Relaxed surfaces of BaCuTe2 (P4/nmm)

Miller indices refer to the conventional cell with roughly a = 4.9 Å, c = 10.4 Å. A slab's termination, or an adsorbate's site, needn't be the most stable one. Unless it was free, the lattice is the bulk crystal's, which may come from another functional.

A (001) slab (4 Ba, 4 Cu and 8 Te atoms), relaxed in r2SCAN+rVV10:
16
Lattice="4.8767 0 0 0 4.8767 0 0 0 33.4076" pbc="T T F"
Te 3.658 3.658 7.853
Ba 1.219 1.219 8.692
Cu 3.658 3.658 10.388
Te 3.658 1.219 11.6
Te 1.219 3.658 11.6
Cu 1.219 1.219 12.76
Ba 3.658 3.658 14.613
Te 1.219 1.219 15.297
Te 3.658 3.658 18.111
Ba 1.219 1.219 18.795
Cu 3.658 3.658 20.648
Te 3.658 1.219 21.807
Te 1.219 3.658 21.807
Cu 1.219 1.219 23.02
Ba 3.658 3.658 24.716
Te 1.219 1.219 25.555

A (111) slab (8 Ba, 8 Cu and 16 Te atoms), relaxed in r2SCAN+rVV10:
32
Lattice="6.8967 0 0 3.4484 10.7719 0 0 0 28.1216" pbc="T T F"
Te 6.897 1.964 8.526
Cu 3.448 10.299 8.579
Ba 3.448 1.27 8.738
Te 5.218 8.556 8.942
Te 8.575 8.556 8.942
Te 3.448 4.584 9.587
Ba 6.897 5.205 9.853
Cu 3.448 7.045 10.304
Cu 6.897 9.122 10.927
Ba 6.897 0.085 11.838
Te 3.448 0.683 12.051
Te 5.177 7.501 12.403
Te 8.617 7.501 12.403
Te 6.897 3.456 12.828
Ba 3.448 4.122 13.036
Cu 6.897 5.871 13.697
Cu 3.448 7.945 14.425
Ba 6.897 9.694 15.085
Te 3.448 10.36 15.293
Te 5.168 6.316 15.719
Te 8.625 6.316 15.719
Te 3.448 2.361 16.07
Ba 6.897 2.96 16.284
Cu 3.448 4.694 17.195
Cu 6.897 6.772 17.818
Ba 3.448 8.611 18.268
Te 6.897 9.232 18.535
Te 1.77 5.261 19.18
Te 5.127 5.261 19.18
Ba 3.448 1.775 19.384
Cu 6.897 3.517 19.543
Te 6.897 1.08 19.595

A (110) slab (6 Ba, 6 Cu and 12 Te atoms), relaxed in r2SCAN+rVV10:
24
Lattice="6.8967 0 0 0 10.205 0 0 0 26.1451" pbc="T T F"
Te 1.724 0 8.129
Te 6.804 3.719 9.601
Te 3.541 6.486 9.601
Cu 0.192 1.231 9.729
Ba 3.37 2.974 9.689
Ba 0.079 7.231 9.689
Cu 3.257 8.974 9.729
Te 5.173 0 11.045
Te 1.724 0 11.536
Cu 3.742 1.041 13.073
Ba 6.872 3.05 13.073
Te 3.445 3.612 13.073
Te 0.004 6.593 13.073
Ba 3.473 7.155 13.073
Cu 6.603 9.164 13.073
Te 1.724 0 14.609
Te 5.173 0 15.1
Cu 0.192 1.231 16.416
Cu 3.257 8.974 16.416
Ba 3.37 2.974 16.456
Te 6.804 3.719 16.544
Te 3.541 6.486 16.544
Ba 0.079 7.231 16.456
Te 1.724 0 18.017

A (113) slab (10 Ba, 10 Cu and 20 Te atoms), relaxed in r2SCAN+rVV10:
40
Lattice="6.8967 0 0 3.4484 14.5315 0 0 0 28.3351" pbc="T T F"
Te 6.897 3.386 7.973
Ba 3.448 3.968 8.631
Te 1.796 7.198 9.083
Te 5.101 7.198 9.083
Cu 6.897 8.844 9.607
Cu 6.897 5.218 9.726
Te 3.448 0.983 10.275
Ba 3.448 10.35 10.398
Te 6.897 11.037 10.651
Ba 6.897 1.627 10.908
Cu 3.448 6.858 11.133
Te 1.719 4.829 11.817
Te 5.178 4.829 11.817
Cu 3.448 2.737 12.114
Te 3.448 13.043 12.573
Ba 6.897 8.008 12.824
Ba 6.897 13.495 13.118
Te 3.448 8.448 13.178
Cu 6.897 4.298 13.852
Te 1.728 2.257 14.168
Te 5.169 2.257 14.168
Cu 6.897 0.215 14.483
Ba 3.448 5.55 15.217
Te 6.897 10.597 15.157
Ba 3.448 11.037 15.511
Te 6.897 6.002 15.762
Cu 3.448 1.777 16.221
Te 5.167 14.216 16.518
Te 8.627 14.216 16.518
Cu 6.897 12.187 17.202
Ba 6.897 2.886 17.427
Te 3.448 8.008 17.684
Ba 6.897 8.695 17.937
Te 3.448 3.531 18.06
Cu 3.448 13.827 18.609
Cu 3.448 10.201 18.728
Te 5.245 11.847 19.252
Te 8.549 11.847 19.252
Ba 3.448 0.545 19.704
Te 6.897 1.128 20.362
